Crystal record: K2CaNI (P4/mmm)

This crystal was derived from Na2CaNI (P4/mmm; itself a randomly generated crystal) by replacing Na by K.

Structure relaxed by PBE in our DFT code. Relaxed separately: the machine-learned potential PET-MAD-S 1.6, LAK (VASP) and optB86b-vdW (VASP).

Computing times, on virtual CPUs of a shared Intel Xeon (Granite Rapids) server
Method | k-points | One run
PBE (our DFT code) | 7×7×8 | 16 s on 1 CPU
optB86b-vdW (VASP) | 7×7×8 | not given
LAK (VASP) | 7×7×8 | not given
PET-MAD-S 1.6 | n/a | under 1 s on 1 CPU
One run is the wall time to compute the 5-atom cell from scratch, at fixed geometry with those k-points, plus any analysis of its bands, orbitals and charges, which differs between methods.

A machine-learned potential finds that this structure, once disturbed, distorts and gains at least 41 meV per atom. So the relaxed lattice, and any moduli, can be off. The formation energy's elemental references include the I2 molecule.

Property | Method and value
Formation energy (eV/atom) | PBE gives −0.538, PET-MAD-S 1.6 gives −0.743, LAK gives −0.678, optB86b-vdW gives −0.721
Volume per atom (Å³) | PBE gives 31.48, PET-MAD-S 1.6 gives 30.24, LAK gives 30.70, optB86b-vdW gives 29.78
Bulk modulus (GPa) | PBE gives 20
Shear modulus (GPa) | PBE gives 14
Highest TO phonon at Γ (cm⁻¹) | PBE gives 366, PET-MAD-S 1.6 gives 388

It has no band gap in PBE.

At 0 K, PBE finds it unstable, with imaginary vibration at the zone centre (down to 71i cm⁻¹).

{"space_group": "P4/mmm (No. 123)", "abc_angstrom": [5.835, 5.835, 4.623], "angles": [90, 90, 90], "sites": [["N", "1c", 0.5, 0.5, 0], ["K", "2f", 0, 0.5, 0], ["Ca", "1d", 0.5, 0.5, 0.5], ["I", "1b", 0, 0, 0.5]]}

K has 4 I at 3.72 and 2 N at 2.92 Å.